Relaxed structures from a DFT study of interstitial H in amorphous In-Ga-Zn oxide (In:Ga:Zn = 2:3:1)

They can include metastable forms and reference structures, such as a clean host or a free molecule. Learned potentials proposed many of the starting structures, and made any amorphous part.

A periodic cell (Ga36HIn24O102Zn12, charge +1), relaxed in HSE06:
175
Lattice="12.9229 0 0 0 12.9229 0 0 0 12.9229" pbc="T T T"
Zn 12.516 3.636 0.019
O 7.383 8.441 0.111
O 3.616 2.411 0.224
Ga 2.81 4.114 0.245
Zn 9.778 1.392 0.383
Zn 6.223 4.511 0.456
O 1.116 4.718 0.509
O 1.708 7.852 0.563
Zn 1.383 11.445 0.71
O 8.61 2.838 0.784
Zn 10.37 11.615 0.825
Ga 9.469 4.447 0.9
O 8.021 5.616 0.887
Ga 12.228 8.876 0.968
O 1.011 0.469 1.105
O 6.297 1.16 1.05
Ga 2.913 9.124 1.131
O 10.517 9.672 1.104
O 5.673 11.054 1.088
O 11.529 2.164 1.234
O 4.53 8.403 1.162
Ga 7.093 12.354 1.229
O 3.57 12.611 1.161
Ga 2.673 1.244 1.371
Zn 4.745 6.605 1.533
O 3.606 5.098 1.628
O 8.91 12.895 1.603
In 1.082 6.272 1.843
In 6.357 9.166 1.784
O 12.16 7.287 1.904
O 0.197 10.266 1.865
Ga 7.272 2.41 1.956
Ga 12.511 0.836 2.128
O 6.056 3.765 2.168
O 8.129 10.035 2.519
O 11.355 12.374 2.512
O 2.506 2.571 2.64
O 2.887 10.258 2.6
O 9.89 4.489 2.725
Ga 9.663 9.105 2.688
Zn 7.84 6.199 2.79
O 6.259 7.262 2.787
Zn 11.368 3.141 2.938
O 12.766 4.573 2.888
In 4.482 11.611 2.862
O 6.534 12.456 3.136
In 4.147 3.754 3.188
O 9.41 7.329 3.241
In 11.155 6.148 3.318
In 9.572 0.303 3.543
O 2.042 7.169 3.469
Ga 12.345 10.775 3.515
O 0.131 1.812 3.607
O 7.93 1.97 3.634
Ga 1.079 3.447 3.714
O 5.667 9.913 3.856
Zn 2.258 9.155 3.996
O 10.824 9.805 3.982
Zn 7.357 10.875 4.096
O 4.216 0.289 4.266
O 10.516 1.984 4.434
In 6.152 1.069 4.521
O 2.489 4.359 4.511
O 4.692 5.875 4.471
O 7.539 5.205 4.603
In 5.442 7.984 4.619
O 5.389 3.039 4.742
In 8.972 3.502 4.702
Ga 2.896 6.218 4.777
O 0.578 9.685 4.837
O 12.569 12.131 4.809
O 8.733 11.983 4.915
O 12.317 6.356 4.956
Ga 5.889 4.706 5.341
O 10.108 5.142 5.393
O 3.531 8.389 5.357
In 12.404 1.324 5.568
O 0.096 3.517 5.606
In 8.622 6.665 5.737
O 8.635 8.712 5.686
In 3.261 0.463 6.022
In 0.417 7.74 5.978
In 10.456 9.651 6.044
O 2.704 11.095 5.981
Ga 0.887 11.391 5.966
Ga 11.834 4.949 6.187
O 6.741 0.515 6.434
O 2.09 6.182 6.421
O 6.479 7.527 6.392
O 1.257 0.475 6.491
O 8.221 3.204 6.675
Ga 8.354 12.126 6.714
In 1.773 4.032 6.794
Ga 3.203 9.502 6.835
O 3.23 2.522 6.883
O 6.985 10.798 7.006
O 5.502 4.929 7.09
O 11.88 8.646 7.1
O 9.897 11.201 7.248
Ga 7.464 8.978 7.286
O 11.595 1.155 7.508
O 12.75 5.901 7.487
O 1.651 8.628 7.5
Ga 7.373 1.814 7.6
O 10.989 3.837 7.558
O 0.003 11.133 7.584
H 9.784 0.944 7.692
O 8.641 5.994 7.731
Ga 9.238 4.258 7.84
Ga 5.513 11.633 7.837
O 4.127 12.879 7.816
O 8.852 0.671 7.862
Ga 5.654 6.541 7.999
O 4.521 10.062 8.006
O 4.038 7.434 8.215
Ga 2.337 6.747 8.27
O 9.011 8.938 8.308
Zn 1.98 1.26 8.352
O 0.827 2.839 8.439
In 4.444 3.52 8.373
Ga 12.227 12.61 8.435
Ga 0.06 9.479 8.471
O 2.661 4.825 8.641
O 6.335 2.656 8.818
Ga 11.925 2.773 8.761
O 6.623 7.922 8.929
Ga 9.857 10.544 9.041
O 6.158 12.634 9.242
Ga 12.452 6.035 9.252
O 0.816 0.077 9.502
In 8.743 7.229 9.467
O 3.441 2.046 9.639
O 9.105 3.853 9.625
O 11.426 9.555 9.572
O 10.873 12.126 9.564
O 5.426 5.291 9.652
O 1.069 6.982 9.696
In 4.803 8.872 9.715
Ga 4.421 0.435 9.751
O 1.332 9.795 9.883
O 12.379 4.37 10.045
O 10.888 6.672 10.036
O 8.395 11.129 10.034
In 1.66 3.69 10.241
O 11.39 1.801 10.255
In 7.135 4.004 10.27
Ga 1.61 11.516 10.435
Ga 10.064 0.506 10.546
O 3.364 12.001 10.508
Ga 7.299 12.615 10.734
O 8.418 1.129 10.825
Zn 10.467 4.696 10.772
O 3.619 7.629 10.925
Ga 11.063 8.376 10.922
O 8.008 5.903 10.952
Ga 4.398 5.962 11.072
O 9.257 8.486 11.143
O 5.671 10.113 11.078
In 1.611 8.306 11.385
O 5.377 0.377 11.487
O 3.119 4.699 11.453
In 12.815 0.791 11.558
In 7.736 9.884 11.59
O 0.867 2.569 11.831
O 6.133 3.311 11.915
O 0.569 11.839 11.896
O 12.442 8.481 12.092
O 10.799 0.09 12.31
In 4.441 11.406 12.28
Ga 7.42 6.77 12.428
O 7.655 11.797 12.435
O 5.594 6.142 12.543
Ga 5.291 1.827 12.556
O 10.807 4.553 12.641
O 2.671 10.218 12.582

A periodic cell (Ga36HIn24O102Zn12, charge +1), relaxed in r2SCAN:
175
Lattice="12.9229 0 0 0 12.9229 0 0 0 12.9229" pbc="T T T"
Zn 12.546 3.485 0.083
O 7.504 8.433 0.085
O 3.562 2.397 0.185
Ga 2.824 4.123 0.263
Zn 6.183 4.515 0.442
O 1.103 4.635 0.524
O 1.825 7.727 0.597
O 8.619 2.679 0.657
Zn 1.217 11.316 0.733
Ga 9.494 4.281 0.785
O 8.05 5.522 0.784
Zn 10.409 11.552 0.905
O 6.282 1.165 1.014
Ga 12.144 8.819 1.061
O 5.693 10.974 1.065
O 3.752 12.68 1.149
O 4.571 8.403 1.221
Ga 2.93 9.084 1.171
O 10.45 9.594 1.232
Ga 7.02 12.332 1.242
O 1.109 0.262 1.305
O 11.656 2.143 1.261
Ga 2.687 1.2 1.399
Zn 4.772 6.593 1.535
O 3.598 5.123 1.643
O 8.836 12.781 1.575
In 6.431 9.142 1.809
Ga 7.287 2.418 1.883
In 1.078 6.21 1.883
O 12.123 7.194 1.909
O 0.136 10.176 1.963
Ga 12.526 0.782 2.127
O 6.083 3.787 2.16
O 2.502 2.585 2.608
O 9.832 4.432 2.632
O 2.853 10.283 2.58
O 11.357 12.319 2.607
Zn 7.86 6.021 2.716
O 6.338 7.199 2.736
O 8.135 10.005 2.681
Zn 11.343 3.104 2.898
O 12.736 4.57 2.948
Ga 9.647 9.047 2.863
In 4.456 11.598 2.893
O 6.465 12.414 3.112
In 4.146 3.751 3.199
In 11.121 6.064 3.338
In 9.554 0.344 3.449
O 9.344 7.242 3.36
O 0.19 1.741 3.629
O 7.912 1.956 3.564
O 1.891 7.191 3.592
Ga 12.283 10.735 3.623
Ga 1.067 3.412 3.733
O 5.661 9.902 3.884
Zn 2.299 9.241 4.04
O 4.181 0.366 4.212
O 10.814 9.713 4.152
Zn 7.322 10.919 4.187
O 10.52 1.983 4.409
O 4.71 5.839 4.43
In 6.181 1.036 4.487
O 2.464 4.392 4.468
O 7.513 5.141 4.568
In 5.486 7.935 4.567
O 5.387 3.007 4.742
In 8.929 3.425 4.708
Ga 2.926 6.223 4.772
O 0.585 9.706 4.859
O 8.461 12.344 4.947
O 12.419 12.075 4.998
O 12.123 6.465 5.079
O 10.073 5.058 5.328
O 3.575 8.34 5.306
Ga 5.885 4.662 5.36
In 12.416 1.315 5.55
O 0.071 3.504 5.589
In 8.601 6.647 5.621
O 8.659 8.717 5.708
O 2.783 11.038 5.809
In 0.558 7.74 5.87
In 3.354 0.779 6.003
Ga 0.994 11.441 5.973
H 10.881 11.799 6.067
Ga 11.778 4.921 6.174
In 10.556 9.333 6.283
O 1.339 0.463 6.427
O 2.137 6.228 6.434
O 6.519 7.537 6.356
O 6.266 0.546 6.526
O 8.07 3.134 6.665
O 3.271 2.742 6.807
Ga 3.322 9.531 6.755
O 10.302 11.396 6.757
Ga 8.546 12.154 6.764
In 1.67 4.124 6.872
O 7.15 10.902 6.997
O 5.532 4.985 7.099
O 12.075 8.424 7.264
Ga 7.512 9.059 7.272
O 11.688 1.057 7.492
O 10.903 3.748 7.481
O 12.865 5.606 7.512
O 1.798 8.65 7.471
Ga 7.159 1.76 7.643
O 0.136 11.043 7.588
Ga 5.523 11.869 7.641
O 8.704 6.001 7.675
Ga 9.152 4.196 7.79
O 4.689 10.168 7.842
O 3.855 12.898 7.877
O 8.64 0.651 7.967
Ga 5.74 6.62 7.959
O 4.123 7.52 8.185
O 9.244 9.14 8.175
Ga 2.393 6.819 8.289
Zn 1.907 1.062 8.37
O 0.87 2.733 8.406
In 4.386 3.623 8.394
Ga 12.166 12.427 8.381
Ga 0.262 9.39 8.513
Ga 11.965 2.689 8.578
O 2.633 4.898 8.715
O 6.778 8.061 8.848
O 6.23 2.713 8.874
Ga 12.463 5.995 9.244
O 6.049 12.753 9.173
In 8.903 7.286 9.382
O 10.662 12.128 9.419
O 0.643 0.009 9.547
Ga 9.85 10.391 9.515
Ga 9.66 0.763 9.574
O 3.336 2.092 9.645
O 8.998 3.755 9.571
O 5.425 5.408 9.637
O 1.012 7.102 9.631
In 4.805 8.992 9.626
O 11.657 9.699 9.652
Ga 4.311 0.469 9.756
O 10.956 6.827 9.937
O 1.511 9.792 9.909
O 8.178 11.127 9.941
O 12.398 4.306 9.989
O 11.082 1.898 10.06
In 1.655 3.545 10.275
In 7.075 4.122 10.253
Ga 1.531 11.519 10.52
O 3.263 12.084 10.6
Zn 10.576 3.925 10.717
Ga 7.145 12.621 10.691
O 8.38 1.089 10.829
O 8.003 6.054 10.844
O 3.638 7.678 10.867
Ga 11.259 8.402 10.896
O 9.443 8.912 10.886
Ga 4.362 6.003 11.065
O 5.589 10.167 11.09
In 1.667 8.314 11.443
O 5.351 0.396 11.454
In 12.443 0.664 11.503
O 3.108 4.708 11.46
In 7.642 9.939 11.614
O 0.678 2.377 11.744
O 6.092 3.334 11.891
O 0.436 11.774 11.941
O 12.508 8.477 12.19
In 4.359 11.445 12.336
Ga 7.418 6.747 12.405
O 7.602 11.884 12.399
O 10.754 12.856 12.449
Ga 5.248 1.837 12.542
O 10.834 4.394 12.531
O 5.59 6.166 12.528
O 2.608 10.187 12.636
Zn 9.196 0.998 12.708

A periodic cell (Ga36HIn24O102Zn12, charge +1), relaxed in HSE06:
175
Lattice="12.9229 0 0 0 12.9229 0 0 0 12.9229" pbc="T T T"
Zn 12.554 3.495 0.084
O 7.486 8.424 0.068
O 3.569 2.384 0.183
Ga 2.837 4.108 0.252
Zn 6.208 4.496 0.437
O 1.125 4.636 0.524
O 1.815 7.748 0.566
O 8.633 2.688 0.694
Zn 1.239 11.33 0.745
Ga 9.497 4.292 0.8
O 8.054 5.531 0.785
Zn 10.429 11.575 0.915
O 6.302 1.165 1.003
Ga 12.156 8.827 1.059
Ga 2.945 9.085 1.145
O 5.693 10.972 1.069
O 4.576 8.391 1.182
O 10.472 9.609 1.241
Ga 7.019 12.331 1.243
O 3.766 12.673 1.157
O 1.132 0.264 1.347
O 11.698 2.154 1.281
Ga 2.709 1.194 1.41
Zn 4.772 6.589 1.529
O 3.634 5.092 1.618
O 8.833 12.787 1.579
In 1.085 6.221 1.848
In 6.419 9.131 1.789
Ga 7.294 2.405 1.9
O 12.142 7.198 1.902
O 0.141 10.183 1.97
Ga 12.545 0.789 2.151
O 6.081 3.762 2.152
O 2.534 2.572 2.624
O 9.859 4.453 2.635
O 8.127 9.971 2.643
O 2.878 10.253 2.58
O 11.36 12.342 2.615
Zn 7.874 6.067 2.716
O 6.325 7.208 2.744
Zn 11.36 3.117 2.904
O 12.759 4.57 2.938
Ga 9.658 9.058 2.856
In 4.466 11.583 2.887
O 6.459 12.432 3.112
In 4.157 3.758 3.196
In 11.144 6.075 3.329
In 9.556 0.353 3.446
O 9.377 7.254 3.351
O 1.979 7.169 3.499
O 7.917 1.964 3.587
Ga 12.29 10.733 3.627
O 0.213 1.751 3.652
Ga 1.085 3.418 3.721
O 5.662 9.895 3.864
Zn 2.27 9.186 4.008
Zn 7.332 10.912 4.132
O 10.805 9.737 4.158
O 4.209 0.32 4.259
O 10.525 1.988 4.4
O 4.706 5.846 4.437
In 6.175 1.048 4.495
O 2.476 4.385 4.47
O 7.528 5.155 4.571
In 5.468 7.947 4.567
O 5.396 3.018 4.735
In 8.953 3.445 4.704
Ga 2.915 6.222 4.76
O 0.583 9.666 4.867
O 8.539 12.251 4.899
O 12.195 6.429 5.037
O 12.486 12.08 4.96
Ga 5.893 4.678 5.347
O 10.093 5.081 5.328
O 3.56 8.341 5.314
In 12.436 1.308 5.549
O 0.08 3.508 5.602
In 8.613 6.644 5.629
O 8.648 8.696 5.719
In 0.502 7.738 5.934
O 2.756 11.032 5.87
In 3.311 0.727 5.999
Ga 0.975 11.41 5.985
Ga 11.8 4.93 6.169
H 10.691 11.891 6.177
O 6.495 7.535 6.347
In 10.499 9.416 6.282
O 2.118 6.223 6.418
O 1.33 0.454 6.478
O 6.554 0.525 6.483
O 8.118 3.191 6.663
Ga 8.358 12.253 6.728
O 3.253 2.704 6.795
In 1.685 4.115 6.847
Ga 3.279 9.502 6.774
O 10.147 11.424 6.829
O 7.077 10.871 7
O 5.531 4.971 7.091
O 12.007 8.482 7.248
Ga 7.491 9.036 7.27
O 11.698 1.065 7.479
O 10.919 3.781 7.489
O 12.841 5.682 7.509
O 1.749 8.63 7.496
Ga 7.235 1.827 7.637
O 0.079 11.052 7.583
O 8.727 6.032 7.675
Ga 5.512 11.763 7.713
Ga 9.179 4.24 7.8
O 3.994 12.899 7.804
Ga 5.708 6.611 7.943
O 4.617 10.113 7.907
O 8.671 0.692 8
O 4.089 7.483 8.2
O 9.2 9.137 8.188
Ga 2.366 6.79 8.287
Zn 1.877 1.109 8.381
O 0.851 2.772 8.403
In 4.378 3.594 8.361
Ga 12.161 12.451 8.397
Ga 0.211 9.415 8.516
Ga 11.952 2.694 8.568
O 2.63 4.867 8.687
O 6.228 2.716 8.848
O 6.745 8.037 8.836
O 6.058 12.703 9.199
Ga 12.443 6.006 9.251
In 8.892 7.297 9.387
O 0.648 0.009 9.547
Ga 9.834 10.402 9.498
O 10.682 12.133 9.454
Ga 9.666 0.754 9.595
O 3.328 2.05 9.595
O 8.982 3.78 9.569
O 5.407 5.386 9.629
Ga 4.329 0.451 9.736
O 1.024 7.059 9.658
In 4.8 8.94 9.653
O 11.619 9.692 9.657
O 10.942 6.837 9.946
O 1.453 9.792 9.924
O 11.084 1.905 10.049
O 12.39 4.322 9.987
O 8.188 11.133 9.962
In 7.056 4.129 10.238
In 1.632 3.569 10.26
Ga 1.543 11.521 10.526
O 3.283 12.057 10.56
Zn 10.572 3.93 10.717
Ga 7.158 12.621 10.708
O 7.979 6.062 10.829
O 8.395 1.077 10.857
O 3.627 7.655 10.88
Ga 11.228 8.407 10.91
O 9.418 8.905 10.888
Ga 4.356 5.98 11.061
O 5.584 10.133 11.095
O 3.102 4.681 11.443
In 1.649 8.301 11.425
O 5.341 0.397 11.452
In 12.453 0.675 11.499
In 7.631 9.935 11.611
O 0.671 2.393 11.717
O 6.113 3.319 11.881
O 0.476 11.822 11.952
O 12.491 8.484 12.187
In 4.374 11.442 12.324
Ga 7.407 6.74 12.397
O 7.584 11.864 12.404
Ga 5.259 1.833 12.542
O 10.826 4.384 12.536
O 5.59 6.138 12.517
O 10.782 12.888 12.464
O 2.625 10.209 12.632
Zn 9.209 1.012 12.726

A periodic cell (Ga36HIn24O102Zn12, charge +1), relaxed in r2SCAN:
175
Lattice="12.9229 0 0 0 12.9229 0 0 0 12.9229" pbc="T T T"
O 3.535 2.359 0.218
Ga 2.811 4.084 0.22
O 7.423 8.41 0.156
O 1.09 4.671 0.357
Zn 6.207 4.505 0.464
O 1.714 7.811 0.567
Zn 1.218 11.42 0.579
O 8.564 2.753 0.674
Ga 9.501 4.316 0.823
O 8.034 5.538 0.857
Zn 10.254 11.523 0.919
Ga 12.165 8.836 0.979
O 0.946 0.372 1.118
O 6.228 1.135 1.091
O 11.413 2.377 1.097
O 5.652 11.018 1.126
O 4.518 8.399 1.163
Ga 2.885 9.116 1.152
O 10.444 9.595 1.168
O 3.597 12.615 1.187
Ga 7.033 12.324 1.28
Ga 2.572 1.175 1.386
Zn 4.7 6.59 1.536
Ga 12.185 0.792 1.635
O 3.561 5.069 1.628
O 8.825 12.889 1.561
In 1.061 6.189 1.793
In 6.365 9.142 1.821
O 0.125 10.266 1.822
Ga 7.264 2.397 1.911
O 12.135 7.24 1.878
O 6.05 3.763 2.179
O 8.121 10.04 2.603
O 2.854 10.229 2.633
O 11.237 12.376 2.594
O 2.478 2.503 2.664
O 9.853 4.44 2.672
Zn 7.811 6.099 2.744
O 12.808 4.587 2.84
O 6.252 7.214 2.769
Ga 9.626 9.064 2.794
Zn 11.366 3.115 2.875
In 4.451 11.584 2.916
In 4.131 3.692 3.182
O 6.537 12.413 3.197
In 11.131 6.09 3.283
O 9.35 7.277 3.335
O 12.871 1.805 3.366
O 2.089 7.091 3.413
Ga 12.214 10.873 3.397
In 9.423 0.312 3.513
O 7.868 1.97 3.612
Ga 1.027 3.35 3.686
Zn 2.268 9.02 3.948
O 5.668 9.891 3.895
O 10.839 9.781 4.034
Zn 7.358 10.844 4.223
O 4.196 0.249 4.342
O 10.411 1.966 4.415
In 6.129 1.052 4.549
O 2.467 4.27 4.532
O 4.687 5.829 4.461
O 7.508 5.192 4.583
In 5.428 7.938 4.614
In 8.932 3.502 4.671
Ga 2.881 6.12 4.735
O 5.342 3.009 4.785
O 0.611 9.502 4.839
O 12.652 12.034 4.793
O 12.333 6.327 4.902
O 8.75 11.996 4.998
In 12.243 1.225 5.291
O 10.104 5.142 5.312
Ga 5.884 4.671 5.36
O 3.542 8.418 5.361
O 0.084 3.465 5.55
In 8.636 6.71 5.635
O 8.635 8.787 5.667
Ga 0.864 11.067 5.853
In 0.434 7.654 6.005
In 3.287 0.442 6.138
Ga 11.831 4.91 6.094
In 10.478 9.651 6.138
O 2.671 11.161 6.083
O 1.239 0.793 6.207
O 2.147 6.166 6.413
O 6.513 7.533 6.381
O 6.75 0.512 6.474
O 8.141 3.218 6.647
In 1.788 4.021 6.768
Ga 3.258 9.514 6.84
Ga 8.458 12.222 6.818
H 1.089 1.435 6.919
O 7.091 10.84 7.039
O 3.235 2.485 7.064
O 5.492 4.946 7.106
O 11.91 8.584 7.17
Ga 7.507 9.008 7.288
O 10.033 11.298 7.32
O 11.754 1.143 7.361
O 12.781 5.843 7.411
O 10.952 3.839 7.461
O 1.7 8.621 7.493
O 0.04 11.07 7.516
Ga 7.341 1.833 7.64
O 8.661 6.024 7.666
Ga 9.198 4.265 7.78
Ga 5.619 11.676 7.839
O 4.199 12.889 7.904
Ga 5.697 6.58 7.969
O 4.606 10.095 7.973
O 8.774 0.729 8.078
O 4.077 7.473 8.2
Ga 2.375 6.774 8.271
O 9.107 8.984 8.269
Ga 12.243 12.565 8.284
O 0.872 2.813 8.405
Ga 11.955 2.742 8.546
In 4.452 3.593 8.481
Ga 0.126 9.443 8.492
O 2.625 4.86 8.678
Zn 2.187 1.4 8.795
O 6.333 2.674 8.883
O 6.676 7.971 8.911
Ga 9.934 10.585 9.102
Ga 12.417 6.109 9.152
O 0.881 0.065 9.328
O 6.264 12.63 9.296
In 8.777 7.244 9.424
Ga 9.787 0.814 9.634
O 9.065 3.815 9.566
O 11.499 9.637 9.622
O 10.966 12.275 9.61
O 5.424 5.344 9.659
O 1.036 7.039 9.652
In 4.817 8.909 9.708
Ga 4.566 0.426 9.819
O 3.653 2.07 9.838
O 1.429 9.807 9.845
O 12.358 4.438 9.938
O 11.204 1.942 10.042
O 10.881 6.725 9.963
O 8.444 11.12 10.054
In 1.489 3.88 10.301
In 7.114 4.055 10.301
Ga 1.659 11.554 10.357
O 3.407 12.034 10.534
Zn 10.476 4.593 10.685
Ga 7.361 12.568 10.822
O 8.011 5.921 10.924
O 3.61 7.654 10.909
Ga 11.081 8.384 10.909
O 8.597 1.031 11.013
Ga 4.393 5.996 11.091
O 9.274 8.486 11.128
O 5.677 10.119 11.114
In 12.505 0.69 11.315
O 3.125 4.709 11.438
In 1.614 8.345 11.401
O 5.469 0.332 11.555
O 0.68 2.464 11.64
In 7.746 9.841 11.607
O 0.531 11.847 11.739
O 6.079 3.298 11.925
O 12.442 8.497 12.098
In 4.406 11.401 12.338
Ga 7.451 6.744 12.444
O 10.792 4.637 12.543
O 7.687 11.741 12.495
Ga 5.229 1.81 12.582
O 5.596 6.148 12.552
O 2.608 10.211 12.597
O 11.108 0.087 12.84
Zn 9.453 1.165 12.847
Zn 12.467 3.58 12.857

A periodic cell (Ga36HIn24O102Zn12, charge +1), relaxed in HSE06:
175
Lattice="12.9229 0 0 0 12.9229 0 0 0 12.9229" pbc="T T T"
O 3.542 2.361 0.215
Ga 2.812 4.084 0.221
O 7.399 8.404 0.151
Zn 6.227 4.488 0.45
O 1.103 4.69 0.383
O 1.705 7.831 0.556
Zn 1.243 11.449 0.586
O 8.579 2.757 0.702
Ga 9.504 4.323 0.845
O 8.033 5.539 0.864
Zn 10.267 11.554 0.911
Ga 12.174 8.852 0.975
O 0.95 0.404 1.123
O 6.241 1.138 1.069
O 11.44 2.412 1.117
Ga 2.891 9.122 1.14
O 5.643 11.02 1.123
O 4.514 8.394 1.156
O 10.458 9.622 1.162
O 3.584 12.611 1.2
Ga 7.024 12.326 1.27
Ga 2.585 1.185 1.39
Zn 4.708 6.589 1.534
Ga 12.192 0.824 1.633
O 3.584 5.056 1.619
O 8.818 12.885 1.564
In 1.063 6.21 1.793
In 6.348 9.141 1.814
O 0.12 10.293 1.815
Ga 7.263 2.389 1.915
O 12.149 7.26 1.882
O 6.041 3.743 2.162
O 8.108 10.019 2.589
O 2.865 10.211 2.634
O 11.236 12.42 2.592
O 2.494 2.511 2.664
O 9.874 4.462 2.685
Zn 7.824 6.136 2.751
O 6.246 7.225 2.78
Ga 9.628 9.073 2.768
Zn 11.388 3.14 2.894
O 12.83 4.61 2.86
In 4.443 11.583 2.91
In 4.138 3.697 3.171
O 6.515 12.433 3.181
In 11.143 6.113 3.279
O 9.376 7.292 3.305
O 12.889 1.825 3.387
O 2.112 7.076 3.402
Ga 12.195 10.914 3.366
In 9.413 0.332 3.508
O 7.868 1.978 3.616
Ga 1.045 3.365 3.69
O 5.658 9.89 3.881
Zn 2.269 9.005 3.952
O 10.832 9.814 4.007
Zn 7.344 10.864 4.179
O 4.208 0.218 4.372
O 10.417 1.966 4.41
In 6.12 1.059 4.549
O 2.49 4.264 4.538
O 4.684 5.846 4.48
O 7.516 5.196 4.592
In 5.425 7.95 4.618
In 8.943 3.504 4.675
Ga 2.876 6.119 4.746
O 5.35 3.019 4.763
O 12.665 12.025 4.782
O 12.313 6.343 4.909
O 0.623 9.468 4.862
O 8.742 11.999 4.971
In 12.254 1.221 5.283
O 10.103 5.137 5.33
Ga 5.881 4.68 5.352
O 3.544 8.408 5.376
O 0.102 3.491 5.567
In 8.641 6.68 5.668
O 8.659 8.738 5.686
Ga 0.851 11.037 5.849
In 0.4 7.654 6.033
Ga 11.84 4.923 6.104
In 10.466 9.672 6.087
O 2.653 11.136 6.108
In 3.283 0.392 6.151
O 1.257 0.806 6.182
O 6.802 0.543 6.441
O 2.113 6.146 6.413
O 6.503 7.54 6.379
O 8.184 3.224 6.651
In 1.819 3.989 6.757
Ga 8.423 12.224 6.792
H 1.102 1.431 6.901
Ga 3.233 9.486 6.86
O 7.06 10.823 7.026
O 3.245 2.46 7.074
O 5.497 4.936 7.102
O 11.888 8.645 7.143
O 11.782 1.144 7.343
Ga 7.504 8.994 7.276
O 9.97 11.265 7.292
O 12.724 5.916 7.42
O 10.97 3.848 7.475
O 1.675 8.602 7.52
O 0.043 11.09 7.517
Ga 7.375 1.843 7.625
O 8.668 6.02 7.686
Ga 9.219 4.269 7.795
Ga 5.602 11.609 7.881
O 4.233 12.861 7.887
Ga 5.675 6.571 7.959
O 4.569 10.058 8.011
O 8.775 0.714 8.079
O 4.055 7.445 8.209
Ga 2.356 6.748 8.268
O 9.057 8.972 8.302
Ga 12.268 12.585 8.295
O 0.876 2.824 8.412
Ga 11.963 2.736 8.539
In 4.464 3.572 8.477
Ga 0.094 9.47 8.489
O 2.628 4.836 8.662
Zn 2.193 1.422 8.805
O 6.355 2.683 8.856
O 6.648 7.937 8.912
Ga 9.914 10.571 9.076
Ga 12.404 6.118 9.169
O 0.897 0.07 9.333
O 6.26 12.587 9.309
In 8.751 7.242 9.438
Ga 9.798 0.779 9.626
O 9.066 3.83 9.578
O 11.467 9.614 9.613
O 10.958 12.242 9.561
O 5.409 5.317 9.661
O 1.05 6.988 9.683
In 4.821 8.868 9.724
Ga 4.572 0.4 9.814
O 3.689 2.046 9.825
O 12.35 4.445 9.939
O 1.379 9.808 9.866
O 11.231 1.894 10.016
O 10.866 6.724 9.981
O 8.456 11.107 10.075
In 1.471 3.917 10.289
In 7.11 4.056 10.286
Ga 1.659 11.552 10.365
O 3.411 12.013 10.526
Zn 10.462 4.648 10.697
Ga 7.372 12.549 10.819
O 7.99 5.921 10.925
O 3.605 7.639 10.918
Ga 11.058 8.387 10.92
O 8.612 1.003 11.004
Ga 4.386 5.978 11.091
O 9.255 8.471 11.146
O 5.676 10.093 11.112
In 12.536 0.729 11.336
O 3.107 4.704 11.436
In 1.603 8.33 11.392
O 5.459 0.319 11.557
O 0.682 2.504 11.632
In 7.738 9.834 11.613
O 0.55 11.892 11.746
O 6.107 3.279 11.913
O 12.429 8.501 12.095
In 4.417 11.39 12.327
Ga 7.441 6.737 12.45
O 5.592 6.129 12.548
O 7.676 11.729 12.495
Ga 5.232 1.807 12.567
O 10.78 4.648 12.555
O 2.618 10.226 12.598
O 11.121 0.13 12.839
Zn 9.438 1.17 12.838
Zn 12.471 3.618 12.864
